Relaxed structures from a DFT study of these cases:
- interstitial B in TaN (P-6m2)
- a neutral N vacancy in TaN (P-6m2)
- B trapped at a vacancy of N in TaN (P-6m2)
- a neutral Ta vacancy in TaN (P-6m2)
- B trapped at a vacancy of Ta in TaN (P-6m2)
- B migration by the interstitial mechanism in TaN (P-6m2); at rest B takes a site of N and pushes that atom out

They can include metastable forms, forms that only their symmetry keeps from distorting, and reference structures, such as a clean host or a free molecule. Many lattices were held, and may come from another functional. Learned potentials proposed many of the starting structures, and made any amorphous part.

A perfect crystal (TaN), loosely relaxed in r2SCAN+rVV10 with the lattice free:
{"group": "P-6m2", "cell": {"a": 2.935, "c": 2.885}, "sites": [["N", "1d", "1/3", "2/3", 0.5], ["Ta", "1a", 0, 0, 0]]}

A supercell (1 B, 64 N and 64 Ta atoms), relaxed in r2SCAN:
129
Lattice="0 0 -11.5559 5.8809 -10.1861 0 -5.8809 -10.1861 0" pbc="T T T"
N 0.059 -18.709 -10.112
N -1.47 -16.14 -10.112
N 1.469 -16.134 -10.112
N -2.952 -13.574 -10.112
N -0.003 -13.583 -10.112
N 2.942 -13.583 -10.112
N -4.412 -10.967 -10.112
N -1.476 -11.033 -10.112
N 1.469 -11.033 -10.112
N 4.414 -11.033 -10.112
B -4.412 -9.34 -10.112
N -3.002 -8.523 -10.112
N -0.012 -8.484 -10.112
N 2.951 -8.484 -10.112
N -1.472 -5.954 -10.112
N 1.469 -5.942 -10.112
N 0.009 -3.388 -10.112
Ta -0.007 -15.275 -8.666
Ta -1.469 -12.742 -8.666
Ta 1.469 -12.734 -8.667
Ta 0.007 -10.185 -8.666
Ta 2.931 -10.185 -8.666
Ta -1.468 -7.639 -8.653
Ta 1.469 -7.639 -8.668
Ta 4.406 -7.639 -8.654
Ta -2.935 -5.089 -8.666
Ta 0.001 -5.095 -8.668
Ta 2.938 -5.095 -8.668
Ta -1.473 -2.556 -8.666
Ta 1.469 -2.551 -8.654
Ta 1.469 -17.762 -8.609
Ta -2.885 -10.22 -8.609
Ta 5.823 -10.22 -8.609
N -0.003 -18.674 -7.208
N -1.476 -16.13 -7.225
N 1.469 -16.117 -7.214
N -2.945 -13.585 -7.225
N -0.003 -13.583 -7.224
N 2.941 -13.583 -7.224
N -4.412 -11.038 -7.208
N -1.461 -11.042 -7.214
N 1.469 -11.034 -7.224
N 4.399 -11.042 -7.214
N -2.939 -8.488 -7.208
N 0 -8.485 -7.225
N 2.938 -8.485 -7.225
N -1.467 -5.944 -7.225
N 1.469 -5.942 -7.225
N 0.002 -3.399 -7.225
Ta 1.469 -17.825 -5.764
Ta -0.004 -15.278 -5.776
Ta -1.47 -12.738 -5.776
Ta 1.469 -12.734 -5.779
Ta -2.94 -10.189 -5.764
Ta 0.003 -10.187 -5.776
Ta 2.936 -10.187 -5.776
Ta -1.469 -7.64 -5.774
Ta 1.469 -7.639 -5.778
Ta 4.408 -7.64 -5.774
Ta -2.939 -5.092 -5.776
Ta 0.001 -5.095 -5.778
Ta 2.938 -5.095 -5.778
Ta -1.472 -2.552 -5.776
Ta 1.469 -2.55 -5.774
Ta -0.003 -0.003 -5.764
N -0.003 -18.674 -4.334
N -1.473 -16.128 -4.334
N 1.469 -16.126 -4.334
N -2.942 -13.584 -4.334
N -0.001 -13.582 -4.334
N 2.94 -13.582 -4.334
N -4.412 -11.039 -4.334
N -1.468 -11.037 -4.334
N 1.469 -11.036 -4.334
N 4.407 -11.037 -4.334
N -2.939 -8.488 -4.334
N 0 -8.488 -4.334
N 2.938 -8.488 -4.334
N -1.47 -5.942 -4.334
N 1.469 -5.943 -4.334
N 0 -3.398 -4.334
Ta -0.004 -15.278 -2.893
Ta -1.47 -12.738 -2.893
Ta 1.469 -12.734 -2.89
Ta -2.94 -10.189 -2.904
Ta 0.003 -10.187 -2.893
Ta 2.936 -10.187 -2.893
Ta -4.412 -7.639 -2.904
Ta -1.469 -7.64 -2.894
Ta 1.469 -7.639 -2.89
Ta 4.408 -7.64 -2.894
Ta -2.939 -5.092 -2.893
Ta 0.001 -5.095 -2.89
Ta 2.938 -5.095 -2.89
Ta -1.472 -2.552 -2.893
Ta 1.469 -2.55 -2.894
Ta -0.003 -0.003 -2.904
N -0.003 -18.674 -1.46
N 1.469 -16.117 -1.454
N -4.412 -11.038 -1.46
N -1.461 -11.042 -1.454
N 4.399 -11.042 -1.454
N -2.939 -8.488 -1.46
N -1.476 -16.13 -1.443
N -2.945 -13.585 -1.443
N -0.003 -13.583 -1.444
N 2.941 -13.583 -1.444
N 1.469 -11.034 -1.444
N 0 -8.485 -1.444
N 2.938 -8.485 -1.444
N -1.467 -5.944 -1.443
N 1.469 -5.942 -1.443
N 0.002 -3.399 -1.443
Ta 1.469 -17.762 -0.06
Ta -2.885 -10.22 -0.059
Ta 5.823 -10.22 -0.06
Ta -0.007 -15.275 -0.002
Ta -1.469 -12.742 -0.002
Ta 1.469 -12.734 -0.001
Ta 0.007 -10.185 -0.002
Ta 2.932 -10.185 -0.002
Ta -1.468 -7.639 -0.015
Ta 1.469 -7.639 0
Ta 4.406 -7.639 -0.015
Ta -2.935 -5.089 -0.002
Ta 0.001 -5.095 0
Ta 2.938 -5.095 0
Ta -1.473 -2.556 -0.002
Ta 1.469 -2.551 -0.015

A supercell (1 B, 64 N and 64 Ta atoms), relaxed in r2SCAN:
129
Lattice="0 0 -11.5559 5.8809 -10.1861 0 -5.8809 -10.1861 0" pbc="T T T"
Ta -1.484 -12.723 -11.554
Ta -0.017 -10.181 -11.554
Ta -2.952 -10.179 -11.494
Ta -1.459 -7.625 -11.541
Ta 1.462 -2.565 -11.54
N -4.655 -9.2 -11.082
B 0.143 -18.757 -10.195
N -1.463 -16.135 -10.134
N 1.5 -16.065 -10.102
N -2.935 -13.602 -10.105
N -0.007 -13.569 -10.111
N 2.93 -13.577 -10.102
N 4.37 -11.094 -10.102
N -1.483 -11.028 -10.112
N 1.455 -11.037 -10.111
N 0.02 -8.485 -10.105
N 2.948 -8.494 -10.135
N 1.486 -5.952 -10.112
N -1.445 -5.928 -10.104
N 0 -3.426 -10.104
N -4.403 -11.209 -9.99
N -2.788 -8.409 -9.991
Ta -1.421 -17.855 -8.693
Ta -2.922 -15.299 -8.67
Ta 0.006 -15.282 -8.673
Ta -1.466 -12.739 -8.662
Ta 1.464 -12.731 -8.665
Ta 0.006 -10.188 -8.662
Ta 2.945 -10.192 -8.673
Ta 1.495 -7.648 -8.669
Ta -2.927 -5.079 -8.661
Ta 0.015 -5.103 -8.66
Ta -1.476 -2.567 -8.66
Ta -2.933 -10.192 -8.648
Ta -4.356 -7.616 -8.641
Ta -1.423 -7.627 -8.638
Ta 1.481 -2.596 -8.637
Ta 0.006 -0.061 -8.641
N 0.022 -18.688 -7.209
N -1.457 -16.14 -7.231
N 1.479 -16.113 -7.214
N -2.925 -13.595 -7.21
N 0.001 -13.582 -7.224
N 2.937 -13.581 -7.217
N -4.397 -11.052 -7.196
N 4.401 -11.052 -7.215
N -1.467 -11.038 -7.215
N 1.47 -11.037 -7.223
N -2.92 -8.494 -7.196
N 0.018 -8.496 -7.21
N 2.957 -8.495 -7.23
N 1.485 -5.952 -7.22
N -1.46 -5.936 -7.204
N -0.001 -3.409 -7.204
Ta -1.462 -17.832 -5.792
Ta -2.934 -15.285 -5.78
Ta 0.002 -15.279 -5.785
Ta -1.471 -12.734 -5.774
Ta 1.467 -12.732 -5.781
Ta -2.938 -10.189 -5.763
Ta 0 -10.187 -5.774
Ta 2.94 -10.189 -5.785
Ta -4.406 -7.641 -5.775
Ta -1.464 -7.64 -5.765
Ta 1.478 -7.644 -5.78
Ta -2.938 -5.092 -5.778
Ta 0.005 -5.097 -5.773
Ta -1.471 -2.551 -5.777
Ta 1.473 -2.553 -5.765
Ta 0.003 -0.005 -5.775
N -0.004 -18.673 -4.343
N -1.472 -16.123 -4.348
N 1.468 -16.121 -4.342
N -2.942 -13.582 -4.332
N -0.006 -13.575 -4.34
N 2.934 -13.579 -4.34
N -4.411 -11.034 -4.324
N -1.477 -11.032 -4.324
N 1.461 -11.035 -4.34
N 4.402 -11.039 -4.343
N -2.942 -8.49 -4.324
N -0.002 -8.489 -4.332
N 2.935 -8.492 -4.348
N -1.469 -5.94 -4.332
N 1.472 -5.944 -4.336
N -0.002 -3.399 -4.332
Ta 1.456 -17.816 -2.9
Ta -0.009 -15.263 -2.906
Ta 2.94 -15.268 -2.903
Ta -1.48 -12.724 -2.888
Ta 1.458 -12.727 -2.897
Ta 4.4 -12.739 -2.904
Ta -2.953 -10.181 -2.867
Ta -0.013 -10.184 -2.888
Ta 2.92 -10.189 -2.907
Ta 5.865 -10.181 -2.9
Ta -1.475 -7.635 -2.885
Ta 1.464 -7.641 -2.894
Ta 4.396 -7.633 -2.915
Ta 0.001 -5.095 -2.889
Ta 2.937 -5.089 -2.894
Ta 1.463 -2.547 -2.885
N -0.074 -18.634 -1.548
N -1.476 -16.107 -1.464
N 1.461 -16.051 -1.504
N -0.013 -13.562 -1.453
N 2.928 -13.576 -1.463
N -4.428 -11.066 -1.465
N 4.337 -11.068 -1.505
N 1.445 -11.035 -1.454
N -2.924 -8.46 -1.465
N 2.917 -8.496 -1.464
N -2.949 -13.577 -1.443
N -1.478 -11.032 -1.443
N -0.009 -8.485 -1.443
N -1.463 -5.934 -1.449
N 1.472 -5.944 -1.449
N -0.004 -3.407 -1.448
Ta 1.52 -17.599 -0.044
Ta -2.938 -15.279 -0.003
Ta -0.016 -15.239 -0.011
Ta 4.382 -12.78 -0.003
Ta 1.452 -12.722 -0.004
Ta 5.706 -10.344 -0.045
Ta 2.897 -10.195 -0.011
Ta 1.47 -7.644 -0.003
Ta 4.409 -7.641 -0.042
Ta 0.012 -5.101 0.001
Ta -2.914 -5.047 -0.003

A supercell (1 B, 64 N and 64 Ta atoms), relaxed in r2SCAN:
129
Lattice="0 0 -11.5559 5.8809 -10.1861 0 -5.8809 -10.1861 0" pbc="T T T"
Ta -0.003 -15.288 -11.551
Ta 2.948 -10.18 -11.555
N 0.633 -19.076 -10.112
B -0.214 -18.051 -10.112
N 1.518 -16.136 -10.112
N -1.562 -16.047 -10.112
N -2.945 -13.58 -10.112
N 0.005 -13.598 -10.112
N 2.945 -13.585 -10.112
N -4.354 -11.126 -10.112
N -1.446 -11.053 -10.112
N 1.483 -11.039 -10.112
N 4.44 -11.032 -10.112
N -2.831 -8.491 -10.112
N 0.002 -8.495 -10.112
N 2.88 -8.453 -10.112
N -1.463 -5.94 -10.112
N 1.44 -5.926 -10.112
N -0.002 -3.4 -10.112
Ta -0.003 -15.288 -8.673
Ta -1.459 -12.742 -8.667
Ta 1.478 -12.74 -8.668
Ta -2.898 -10.209 -8.667
Ta 0.012 -10.199 -8.666
Ta 2.948 -10.18 -8.669
Ta -1.446 -7.642 -8.662
Ta 1.431 -7.633 -8.662
Ta -2.933 -5.095 -8.666
Ta -0.009 -5.089 -8.665
Ta 2.91 -5.068 -8.663
Ta -1.469 -2.551 -8.666
Ta 1.478 -2.56 -8.663
Ta -4.33 -7.659 -8.631
Ta 4.255 -7.573 -8.618
Ta 0.026 -0.049 -8.645
N 0.003 -18.686 -7.221
N -1.48 -16.109 -7.207
N 1.468 -16.134 -7.226
N -2.939 -13.582 -7.215
N 0.005 -13.597 -7.232
N 2.942 -13.588 -7.222
N -4.401 -11.048 -7.22
N -1.458 -11.048 -7.222
N 1.476 -11.045 -7.225
N 4.41 -11.04 -7.219
N -2.915 -8.506 -7.207
N -0.002 -8.497 -7.213
N 2.908 -8.508 -7.192
N -1.47 -5.945 -7.215
N 1.456 -5.939 -7.212
N -0.001 -3.398 -7.217
Ta 0.001 -15.283 -5.777
Ta -1.467 -12.74 -5.778
Ta 1.473 -12.74 -5.779
Ta -2.934 -10.195 -5.775
Ta 0.003 -10.195 -5.777
Ta 2.938 -10.194 -5.776
Ta -4.412 -7.649 -5.774
Ta -1.468 -7.645 -5.773
Ta 1.464 -7.643 -5.772
Ta 4.41 -7.646 -5.771
Ta -2.94 -5.098 -5.777
Ta -0.004 -5.094 -5.776
Ta 2.937 -5.093 -5.773
Ta -1.47 -2.55 -5.777
Ta 1.471 -2.55 -5.775
Ta 0.002 -0.001 -5.775
N 0.002 -18.679 -4.334
N -1.47 -16.13 -4.334
N 1.47 -16.134 -4.334
N -2.938 -13.585 -4.334
N 0.003 -13.59 -4.334
N 2.941 -13.588 -4.334
N -4.407 -11.04 -4.334
N -1.466 -11.044 -4.334
N 1.472 -11.044 -4.334
N 4.411 -11.041 -4.334
N -2.938 -8.498 -4.334
N 0 -8.498 -4.334
N 2.937 -8.495 -4.334
N -1.473 -5.946 -4.334
N 1.467 -5.944 -4.334
N -0.001 -3.397 -4.334
Ta 0.001 -15.283 -2.891
Ta -1.467 -12.74 -2.89
Ta 1.473 -12.74 -2.889
Ta -2.934 -10.195 -2.893
Ta 0.003 -10.195 -2.891
Ta 2.938 -10.194 -2.892
Ta -4.412 -7.649 -2.894
Ta -1.468 -7.645 -2.895
Ta 1.464 -7.643 -2.896
Ta 4.41 -7.646 -2.897
Ta -2.94 -5.098 -2.891
Ta -0.003 -5.094 -2.892
Ta 2.937 -5.093 -2.895
Ta -1.47 -2.55 -2.891
Ta 1.471 -2.55 -2.893
Ta 0.002 -0.001 -2.893
N -1.48 -16.109 -1.461
N -2.939 -13.582 -1.453
N -2.915 -8.506 -1.46
N -0.002 -8.497 -1.455
N 2.908 -8.508 -1.477
N -1.47 -5.945 -1.453
N 1.456 -5.939 -1.456
N -0.001 -3.398 -1.451
N 0.003 -18.686 -1.447
N 1.468 -16.134 -1.442
N 0.005 -13.597 -1.435
N 2.942 -13.588 -1.446
N -4.401 -11.048 -1.449
N -1.458 -11.048 -1.446
N 1.476 -11.045 -1.443
N 4.41 -11.04 -1.45
Ta -1.46 -12.742 -0.001
Ta 1.478 -12.74 0
Ta -2.898 -10.209 -0.001
Ta 0.012 -10.199 -0.002
Ta -4.33 -7.659 -0.037
Ta -1.446 -7.642 -0.006
Ta 1.431 -7.633 -0.005
Ta 4.255 -7.573 -0.05
Ta -2.933 -5.095 -0.002
Ta -0.009 -5.089 -0.003
Ta 2.911 -5.068 -0.005
Ta -1.469 -2.551 -0.002
Ta 1.478 -2.56 -0.005
Ta 0.026 -0.049 -0.023

A supercell (63 N and 64 Ta atoms), relaxed in r2SCAN:
127
Lattice="0 0 -11.5559 5.8809 -10.1861 0 -5.8809 -10.1861 0" pbc="T T T"
Ta -4.406 -12.73 -11.54
Ta 4.406 -12.73 -11.54
Ta 0 -5.098 -11.541
N 0 -18.677 -10.113
N -1.472 -16.128 -10.113
N 1.471 -16.128 -10.113
N -2.938 -13.581 -10.111
N 0 -13.583 -10.115
N 2.937 -13.581 -10.111
N -4.408 -11.033 -10.111
N -1.471 -11.036 -10.113
N 1.47 -11.036 -10.113
N 4.408 -11.033 -10.111
N -2.942 -8.489 -10.115
N 0 -8.489 -10.113
N 2.941 -8.489 -10.115
N -1.471 -5.946 -10.111
N 1.47 -5.946 -10.111
N 0 -3.396 -10.092
Ta 0 -15.28 -8.668
Ta 2.939 -15.28 -8.664
Ta -1.47 -12.733 -8.667
Ta 1.469 -12.733 -8.667
Ta -2.94 -10.185 -8.667
Ta 0 -10.186 -8.667
Ta 2.94 -10.185 -8.667
Ta -4.411 -7.639 -8.668
Ta -1.471 -7.641 -8.667
Ta 1.47 -7.641 -8.667
Ta 4.411 -7.639 -8.668
Ta 0 -5.092 -8.665
Ta 2.942 -5.094 -8.664
Ta -1.469 -2.548 -8.665
Ta 1.469 -2.548 -8.665
Ta 0 0.001 -8.664
N 0 -18.675 -7.222
N -1.47 -16.129 -7.222
N 1.47 -16.129 -7.222
N -2.94 -13.582 -7.222
N 0 -13.582 -7.222
N 2.939 -13.582 -7.222
N -4.41 -11.035 -7.222
N -1.47 -11.036 -7.222
N 1.47 -11.036 -7.222
N 4.41 -11.035 -7.222
N -2.941 -8.489 -7.222
N 0 -8.489 -7.222
N 2.94 -8.49 -7.222
N -1.471 -5.944 -7.223
N 1.47 -5.944 -7.222
N 0 -3.396 -7.222
Ta 0 -15.28 -5.777
Ta 2.939 -15.28 -5.781
Ta -1.47 -12.733 -5.778
Ta 1.469 -12.733 -5.778
Ta -2.94 -10.185 -5.778
Ta 0 -10.186 -5.778
Ta 2.94 -10.185 -5.778
Ta -4.411 -7.639 -5.777
Ta -1.471 -7.641 -5.778
Ta 1.47 -7.641 -5.778
Ta 4.411 -7.639 -5.777
Ta 0 -5.092 -5.78
Ta 2.942 -5.094 -5.781
Ta -1.469 -2.548 -5.78
Ta 1.469 -2.547 -5.779
Ta 0 0.001 -5.781
N 0 -3.396 -4.353
N 0 -18.677 -4.332
N -1.472 -16.128 -4.332
N 1.472 -16.128 -4.332
N -2.938 -13.581 -4.334
N 0 -13.583 -4.33
N 2.937 -13.581 -4.334
N -4.408 -11.034 -4.334
N -1.471 -11.036 -4.332
N 1.47 -11.036 -4.332
N 4.408 -11.033 -4.334
N -2.942 -8.489 -4.33
N 0 -8.489 -4.332
N 2.941 -8.489 -4.33
N -1.471 -5.946 -4.334
N 1.47 -5.946 -4.334
Ta 1.469 -17.825 -2.889
Ta 0 -15.28 -2.889
Ta -4.407 -12.73 -2.904
Ta -1.47 -12.734 -2.888
Ta 1.469 -12.734 -2.888
Ta 4.406 -12.73 -2.905
Ta -2.941 -10.185 -2.888
Ta 0 -10.186 -2.888
Ta 2.941 -10.185 -2.888
Ta -1.472 -7.64 -2.888
Ta 1.471 -7.64 -2.888
Ta 4.412 -7.639 -2.889
Ta -2.933 -5.089 -2.888
Ta -0.001 -5.098 -2.905
Ta 2.932 -5.089 -2.888
Ta 0 -0.009 -2.888
N 0 -18.678 -1.444
N -1.473 -16.127 -1.444
N 1.472 -16.128 -1.444
N -2.951 -13.577 -1.444
N 0 -13.58 -1.444
N 2.95 -13.577 -1.444
N -4.412 -11.047 -1.445
N -1.471 -11.036 -1.444
N 1.471 -11.036 -1.444
N 4.411 -11.047 -1.445
N -2.938 -8.49 -1.444
N 0 -8.489 -1.444
N 2.938 -8.49 -1.444
N -1.462 -5.937 -1.445
N 1.46 -5.937 -1.444
Ta 1.469 -17.825 0
Ta -0.001 -15.28 0
Ta -1.47 -12.734 -0.001
Ta 1.469 -12.734 -0.001
Ta -2.941 -10.185 -0.001
Ta 0 -10.186 -0.001
Ta 2.941 -10.185 -0.001
Ta -1.472 -7.64 -0.001
Ta 1.471 -7.64 -0.001
Ta 4.412 -7.639 0
Ta -2.933 -5.089 -0.001
Ta 2.932 -5.088 -0.001
Ta 0 -0.009 -0.001

A supercell (1 B, 63 N and 64 Ta atoms), relaxed in r2SCAN:
128
Lattice="0 0 -11.5559 5.8809 -10.1861 0 -5.8809 -10.1861 0" pbc="T T T"
Ta 0 -10.187 -11.555
N 0 -18.671 -10.11
N -1.467 -16.13 -10.11
N 1.467 -16.13 -10.11
N -2.931 -13.59 -10.098
N 0 -13.584 -10.108
N 2.931 -13.59 -10.098
N -4.414 -11.022 -10.098
N -1.47 -11.035 -10.108
N 1.47 -11.035 -10.108
N 4.413 -11.022 -10.098
N -2.942 -8.488 -10.108
N 0 -8.489 -10.108
N 2.942 -8.487 -10.108
N -1.483 -5.946 -10.098
N 1.482 -5.946 -10.098
N 0 -3.396 -10.087
Ta 0 -15.281 -8.666
Ta -1.47 -12.734 -8.666
Ta 1.47 -12.734 -8.666
Ta -2.941 -10.186 -8.666
Ta 0 -10.187 -8.666
Ta 2.942 -10.186 -8.666
Ta -4.412 -7.64 -8.666
Ta -1.471 -7.64 -8.666
Ta 1.471 -7.64 -8.666
Ta 4.412 -7.64 -8.666
Ta -2.943 -5.095 -8.666
Ta 0 -5.093 -8.665
Ta 2.943 -5.095 -8.666
Ta -1.47 -2.548 -8.665
Ta 1.47 -2.548 -8.665
Ta 0 0.002 -8.666
N 0 -18.673 -7.222
N -1.469 -16.129 -7.222
N 1.469 -16.129 -7.222
N -2.938 -13.582 -7.222
N 0 -13.583 -7.222
N 2.939 -13.582 -7.222
N -4.41 -11.033 -7.222
N -1.47 -11.035 -7.222
N 1.47 -11.035 -7.222
N 4.41 -11.033 -7.222
N -2.942 -8.488 -7.222
N 0 -8.489 -7.222
N 2.942 -8.488 -7.222
N -1.472 -5.943 -7.222
N 1.472 -5.943 -7.222
N 0 -3.396 -7.222
Ta 0 -15.281 -5.778
Ta -1.47 -12.734 -5.779
Ta 1.47 -12.734 -5.779
Ta -2.941 -10.186 -5.779
Ta 0 -10.187 -5.778
Ta 2.942 -10.186 -5.779
Ta -4.412 -7.64 -5.778
Ta -1.471 -7.64 -5.779
Ta 1.471 -7.64 -5.779
Ta 4.412 -7.64 -5.778
Ta -2.942 -5.095 -5.778
Ta 0 -5.093 -5.779
Ta 2.943 -5.095 -5.778
Ta -1.469 -2.548 -5.779
Ta 1.47 -2.548 -5.779
Ta 0 0.002 -5.778
N 0 -3.396 -4.357
N 0 -18.671 -4.335
N -1.467 -16.13 -4.335
N 1.467 -16.13 -4.335
N -2.931 -13.59 -4.346
N 0 -13.584 -4.336
N 2.931 -13.59 -4.347
N -4.413 -11.022 -4.346
N -1.47 -11.035 -4.336
N 1.47 -11.035 -4.337
N 4.414 -11.022 -4.347
N -2.942 -8.487 -4.336
N 0 -8.489 -4.336
N 2.943 -8.487 -4.336
N -1.482 -5.946 -4.346
N 1.483 -5.946 -4.346
Ta -1.468 -17.825 -2.889
Ta 1.468 -17.825 -2.889
Ta 0 -15.282 -2.889
Ta -4.403 -12.729 -2.889
Ta -1.466 -12.735 -2.889
Ta 1.466 -12.735 -2.889
Ta 4.403 -12.729 -2.889
Ta -2.939 -10.183 -2.889
Ta 0 -10.187 -2.89
Ta 2.94 -10.183 -2.889
Ta -1.473 -7.644 -2.889
Ta 1.473 -7.644 -2.889
Ta -2.94 -5.094 -2.888
Ta 0 -5.102 -2.889
Ta 2.94 -5.094 -2.888
Ta 0 -0.001 -2.888
N 0 -18.671 -1.444
N -1.467 -16.13 -1.444
N 1.467 -16.13 -1.444
N -2.917 -13.577 -1.444
N 0 -13.585 -1.444
N 2.917 -13.577 -1.444
N -4.396 -11.017 -1.444
N -1.468 -11.034 -1.444
N 1.468 -11.034 -1.444
N 4.395 -11.017 -1.444
N -2.943 -8.487 -1.444
N 0 -8.492 -1.444
N 2.943 -8.487 -1.444
N -1.478 -5.965 -1.444
N 1.478 -5.965 -1.444
B 0 -3.394 -1.444
Ta -1.468 -17.826 0.001
Ta 1.468 -17.826 0.001
Ta 0 -15.282 0.001
Ta -4.403 -12.729 0
Ta -1.466 -12.735 0.001
Ta 1.466 -12.735 0
Ta 4.403 -12.729 0
Ta -2.94 -10.183 0.001
Ta 2.939 -10.183 0.001
Ta -1.473 -7.644 0.001
Ta 1.473 -7.644 0.001
Ta -2.94 -5.094 0
Ta 0 -5.102 0.001
Ta 2.94 -5.094 0
Ta 0 -0.001 0

A supercell (64 N and 63 Ta atoms), relaxed in r2SCAN:
127
Lattice="0 0 -11.5559 5.8809 -10.1861 0 -5.8809 -10.1861 0" pbc="T T T"
N -0.001 -18.577 -10.075
N -1.478 -16.127 -10.12
N 1.477 -16.126 -10.12
N -2.944 -13.59 -10.12
N -0.001 -13.581 -10.119
N 2.942 -13.59 -10.12
N -4.326 -11.086 -10.075
N 4.324 -11.086 -10.074
N -1.466 -11.03 -10.12
N 1.464 -11.03 -10.12
N -2.958 -8.498 -10.124
N -0.001 -8.488 -10.117
N 2.956 -8.499 -10.125
N -1.47 -5.943 -10.117
N 1.468 -5.943 -10.117
N -0.001 -3.378 -10.124
Ta -0.001 -0.001 -8.801
Ta -1.462 -17.82 -8.671
Ta 1.46 -17.82 -8.671
Ta -0.001 -15.274 -8.668
Ta -4.402 -12.729 -8.671
Ta -1.467 -12.735 -8.668
Ta 1.466 -12.736 -8.668
Ta 4.4 -12.729 -8.671
Ta -2.941 -10.198 -8.671
Ta -0.001 -10.185 -8.669
Ta 2.939 -10.198 -8.671
Ta -1.473 -7.641 -8.669
Ta 1.471 -7.641 -8.669
Ta -2.94 -5.095 -8.669
Ta -0.001 -5.093 -8.669
Ta 2.938 -5.094 -8.669
N -0.001 -18.69 -7.24
N -1.47 -16.128 -7.222
N 1.469 -16.128 -7.222
N -2.941 -13.582 -7.222
N -0.001 -13.581 -7.223
N 2.939 -13.582 -7.222
N -4.424 -11.029 -7.24
N -1.471 -11.036 -7.221
N 1.47 -11.036 -7.221
N 4.422 -11.029 -7.24
N -2.943 -8.49 -7.222
N -0.001 -8.489 -7.224
N 2.941 -8.49 -7.222
N -1.471 -5.943 -7.224
N 1.469 -5.943 -7.224
N -0.001 -3.395 -7.221
Ta -0.001 -15.281 -5.778
Ta 2.939 -15.279 -5.778
Ta -1.473 -12.732 -5.778
Ta 1.471 -12.732 -5.778
Ta -2.947 -10.186 -5.778
Ta -0.001 -10.187 -5.778
Ta 2.945 -10.186 -5.779
Ta -4.414 -7.645 -5.778
Ta -1.473 -7.641 -5.778
Ta 1.471 -7.641 -5.778
Ta 4.412 -7.645 -5.778
Ta -0.001 -5.091 -5.778
Ta 2.94 -5.093 -5.778
Ta -1.468 -2.543 -5.778
Ta 1.466 -2.543 -5.778
Ta -0.001 0 -5.778
N -0.001 -18.689 -4.316
N -1.47 -16.128 -4.335
N 1.469 -16.128 -4.335
N -2.941 -13.581 -4.335
N -0.001 -13.581 -4.334
N 2.939 -13.581 -4.335
N -4.424 -11.028 -4.316
N -1.472 -11.036 -4.336
N 1.47 -11.036 -4.336
N 4.422 -11.028 -4.316
N -2.943 -8.489 -4.335
N -0.001 -8.489 -4.333
N 2.941 -8.49 -4.335
N -1.471 -5.943 -4.333
N 1.469 -5.943 -4.333
N -0.001 -3.395 -4.335
Ta -1.462 -17.82 -2.886
Ta 1.46 -17.82 -2.886
Ta -0.001 -15.274 -2.889
Ta -4.402 -12.729 -2.886
Ta -1.467 -12.735 -2.889
Ta 1.466 -12.735 -2.889
Ta 4.4 -12.729 -2.886
Ta -2.941 -10.198 -2.886
Ta -0.001 -10.185 -2.888
Ta 2.939 -10.198 -2.886
Ta -1.473 -7.641 -2.888
Ta 1.471 -7.641 -2.888
Ta -2.94 -5.095 -2.888
Ta -0.001 -5.092 -2.888
Ta 2.938 -5.094 -2.888
Ta -0.001 -0.001 -2.756
N -0.001 -18.576 -1.482
N -4.326 -11.086 -1.482
N 4.324 -11.086 -1.482
N -1.478 -16.127 -1.437
N 1.477 -16.126 -1.437
N -2.944 -13.59 -1.437
N -0.001 -13.581 -1.438
N 2.942 -13.59 -1.437
N -1.466 -11.03 -1.437
N 1.464 -11.03 -1.437
N -2.957 -8.498 -1.433
N -0.001 -8.488 -1.44
N 2.956 -8.498 -1.432
N -1.47 -5.943 -1.44
N 1.468 -5.943 -1.44
N -0.001 -3.378 -1.433
Ta -1.427 -17.841 0
Ta 1.425 -17.841 0
Ta -0.001 -15.285 0
Ta -4.402 -12.688 -0.001
Ta -1.477 -12.73 0
Ta 1.475 -12.73 -0.001
Ta 4.401 -12.688 0
Ta -2.977 -10.218 0
Ta -0.001 -10.185 0
Ta 2.975 -10.218 0
Ta -1.487 -7.649 0
Ta 1.485 -7.65 -0.001
Ta -2.94 -5.095 0
Ta -0.001 -5.077 0
Ta 2.938 -5.095 0
